Relaxed structures: Fm-3m CaF2(111) on Fm-3m AgCl(111)

4 cells of CaF2(111) on 4 of AgCl(111), with [01-1] along [10-1]; the film is strained by +1.4% and +1.4% in the plane and −1.3% along its normal. The learned potential PET-MAD placed the film on the substrate, for up to three pairs of terminations. DFT then relaxed up to 6 Å on each side of the interface, with the rest of the substrate held and the rest of the film rigid, and the same atoms of each slab alone.

The interface (28 Ag, 24 Ca, 28 Cl and 48 F atoms), relaxed in r2SCAN+rVV10:
128
Lattice="7.7811 0 0 -3.8906 6.7387 0 0 0 53.76" pbc="T T F"
Cl 6.369 1.402 7.2
Cl 4.422 4.773 7.2
Ag 4.017 2.293 7.259
Ag 2.071 5.664 7.26
Cl 1.953 1.09 7.7
Cl 0.009 4.458 7.701
Ag 1.943 3.342 9.158
Ag -1.933 3.361 9.21
Ag -3.878 6.73 9.211
Ag -0.004 6.71 9.157
Cl 3.911 2.263 10.799
Cl 1.965 5.632 10.8
Cl -0.004 2.242 10.882
Cl -1.95 5.611 10.882
Ag 1.945 1.123 12.438
Ag 5.836 1.123 12.438
Ag 0 4.492 12.438
Ag 3.891 4.492 12.438
Cl 0 0 14.026
Cl 3.891 0 14.026
Cl -1.945 3.369 14.026
Cl 1.945 3.369 14.026
Ag 0 2.246 15.614
Ag 3.891 2.246 15.614
Ag -1.945 5.616 15.614
Ag 1.945 5.616 15.614
Cl 1.945 1.123 17.203
Cl 5.836 1.123 17.203
Cl 0 4.492 17.203
Cl 3.891 4.492 17.203
Ag 0 0 18.791
Ag 3.891 0 18.791
Ag -1.945 3.369 18.791
Ag 1.945 3.369 18.791
Cl 0 2.246 20.379
Cl 3.891 2.246 20.379
Cl -1.945 5.616 20.379
Cl 1.945 5.616 20.379
Ag 1.945 1.123 21.968
Ag 5.836 1.123 21.968
Ag 0 4.492 21.968
Ag 3.891 4.492 21.968
Cl 5.83 3.367 23.495
Cl 0.008 0.007 23.59
Cl 1.913 3.369 23.589
Cl -0.016 6.713 23.587
Ag 3.919 2.278 25.084
Ag -0.062 2.219 25.172
Ag -2.011 5.586 25.169
Ag 1.896 5.604 25.323
Cl 5.729 1.133 26.762
Cl -0.241 4.372 26.81
Cl 3.827 4.436 26.766
Ag 3.465 0.34 27.117
Ag 2.02 2.863 27.122
Cl 1.034 0.624 27.287
F 1.513 3.14 29.458
F -0.44 6.522 29.457
F 5.349 3.117 29.581
F 3.373 6.469 29.68
Ca -0.486 4.241 30.237
Ca 1.439 0.86 30.288
Ca 5.384 0.897 30.275
Ca 3.444 4.259 30.276
F -0.433 2.039 31.027
F 3.379 1.98 31.034
F 1.414 5.338 31.038
F -2.366 5.388 31.027
F 1.455 0.869 32.601
F 5.37 0.885 32.569
F -0.493 4.237 32.592
F 3.426 4.252 32.569
Ca 3.41 1.998 33.345
Ca 1.461 5.366 33.34
Ca -0.478 2.005 33.352
Ca -2.419 5.367 33.352
F 1.473 3.126 34.102
F 5.349 3.118 34.11
F -0.473 6.496 34.102
F 3.404 6.488 34.107
F -0.482 1.998 35.675
F 3.409 1.998 35.675
F -2.427 5.367 35.675
F 1.463 5.367 35.675
Ca 1.463 3.121 36.434
Ca 5.354 3.121 36.434
Ca -0.482 6.49 36.434
Ca 3.409 6.49 36.434
F 1.463 0.875 37.193
F 5.354 0.875 37.193
F -0.482 4.244 37.193
F 3.409 4.244 37.193
F 1.463 3.121 38.767
F 5.354 3.121 38.767
F -0.482 6.49 38.767
F 3.409 6.49 38.767
Ca 1.463 0.875 39.526
Ca 5.354 0.875 39.526
Ca -0.482 4.244 39.526
Ca 3.409 4.244 39.526
F -0.482 1.998 40.285
F 3.409 1.998 40.285
F -2.427 5.367 40.285
F 1.463 5.367 40.285
F 1.465 0.874 41.86
F 5.356 0.874 41.86
F -0.48 4.244 41.86
F 3.41 4.244 41.86
Ca -0.483 1.994 42.623
Ca 3.408 1.994 42.623
Ca -2.428 5.364 42.623
Ca 1.462 5.364 42.623
F 1.465 3.122 43.383
F 5.355 3.122 43.383
F -0.481 6.491 43.383
F 3.41 6.491 43.383
F -0.479 2.003 44.932
F 3.412 2.003 44.932
F -2.424 5.373 44.932
F 1.466 5.373 44.932
Ca 1.467 3.123 45.699
Ca 5.357 3.123 45.699
Ca -0.478 6.492 45.699
Ca 3.412 6.492 45.699
F 1.465 0.881 46.484
F 5.355 0.881 46.484
F -0.481 4.25 46.484
F 3.41 4.25 46.484

The slab of Fm-3m AgCl(111) alone (28 Ag and 28 Cl atoms), relaxed in r2SCAN+rVV10:
56
Lattice="7.7811 0 0 -3.8906 6.7387 0 0 0 34.56" pbc="T T F"
Cl 6.369 1.402 6.921
Cl 4.422 4.773 6.921
Ag 4.017 2.293 6.981
Ag 2.071 5.664 6.981
Cl 1.953 1.09 7.421
Cl 0.009 4.458 7.422
Ag 1.943 3.342 8.879
Ag -1.933 3.361 8.931
Ag -3.878 6.73 8.932
Ag -0.004 6.71 8.878
Cl 3.911 2.263 10.52
Cl 1.965 5.632 10.52
Cl -0.004 2.242 10.603
Cl -1.95 5.611 10.603
Ag 1.945 1.123 12.159
Ag 5.836 1.123 12.159
Ag 0 4.492 12.159
Ag 3.891 4.492 12.159
Cl 0 0 13.747
Cl 3.891 0 13.747
Cl -1.945 3.369 13.747
Cl 1.945 3.369 13.747
Ag 0 2.246 15.335
Ag 3.891 2.246 15.335
Ag -1.945 5.616 15.335
Ag 1.945 5.616 15.335
Cl 1.945 1.123 16.924
Cl 5.836 1.123 16.924
Cl 0 4.492 16.924
Cl 3.891 4.492 16.924
Ag 0 0 18.512
Ag 3.891 0 18.512
Ag -1.945 3.369 18.512
Ag 1.945 3.369 18.512
Cl 0 2.246 20.1
Cl 3.891 2.246 20.1
Cl -1.945 5.616 20.1
Cl 1.945 5.616 20.1
Ag 1.945 1.123 21.689
Ag 5.836 1.123 21.689
Ag 0 4.492 21.689
Ag 3.891 4.492 21.689
Cl -0.007 0.048 23.203
Cl -0.021 6.721 23.238
Cl -1.873 3.358 23.345
Cl 1.909 3.357 23.364
Ag -2.052 5.544 24.792
Ag 2.106 5.488 24.811
Ag 3.928 2.113 24.951
Ag -0.09 2.286 25.139
Cl 5.792 0.742 26.392
Cl 1.918 0.859 26.406
Cl 4.119 4.248 26.52
Ag -0.004 5.889 26.788
Ag 1.855 3.646 26.999
Cl -0.474 3.607 27.572

The strained slab of Fm-3m CaF2(111) alone (24 Ca and 48 F atoms), relaxed in r2SCAN+rVV10:
72
Lattice="7.7811 0 0 -3.8906 6.7387 0 0 0 30.24" pbc="T T F"
F 1.445 3.11 6.639
F 5.336 3.109 6.639
F -0.5 6.48 6.64
F 3.39 6.48 6.64
Ca 1.444 0.863 7.408
Ca 5.335 0.864 7.408
Ca -0.501 4.232 7.408
Ca 3.389 4.232 7.408
F -0.5 1.987 8.173
F 3.39 1.987 8.173
F -2.446 5.356 8.173
F 1.445 5.356 8.173
F 1.444 0.863 9.717
F 5.335 0.863 9.717
F -0.501 4.233 9.718
F 3.39 4.233 9.718
Ca -0.502 1.987 10.486
Ca 3.389 1.986 10.486
Ca -2.447 5.356 10.485
Ca 1.444 5.356 10.485
F 1.444 3.11 11.243
F 5.335 3.11 11.243
F -0.501 6.479 11.243
F 3.389 6.479 11.243
F -0.502 1.987 12.815
F 3.388 1.987 12.815
F -2.448 5.356 12.815
F 1.443 5.356 12.815
Ca 1.443 3.11 13.574
Ca 5.333 3.11 13.574
Ca -0.503 6.479 13.574
Ca 3.388 6.479 13.574
F 1.443 0.864 14.333
F 5.333 0.864 14.333
F -0.502 4.233 14.333
F 3.388 4.233 14.333
F 1.443 3.11 15.907
F 5.333 3.11 15.907
F -0.502 6.479 15.907
F 3.388 6.479 15.907
Ca 1.443 0.864 16.666
Ca 5.333 0.864 16.666
Ca -0.503 4.233 16.666
Ca 3.388 4.233 16.666
F -0.502 1.987 17.425
F 3.388 1.987 17.425
F -2.448 5.356 17.425
F 1.443 5.356 17.425
F 1.445 0.863 19
F 5.335 0.863 19
F -0.501 4.233 19
F 3.39 4.233 19
Ca -0.503 1.983 19.763
Ca 3.387 1.983 19.763
Ca -2.449 5.353 19.763
Ca 1.442 5.353 19.763
F 1.444 3.111 20.523
F 5.335 3.111 20.523
F -0.501 6.48 20.523
F 3.389 6.48 20.523
F -0.5 1.992 22.072
F 3.391 1.992 22.072
F -2.445 5.362 22.072
F 1.446 5.362 22.072
Ca 1.446 3.112 22.839
Ca 5.337 3.112 22.839
Ca -0.499 6.481 22.839
Ca 3.392 6.481 22.839
F 1.444 0.87 23.624
F 5.335 0.87 23.624
F -0.501 4.239 23.624
F 3.389 4.239 23.624
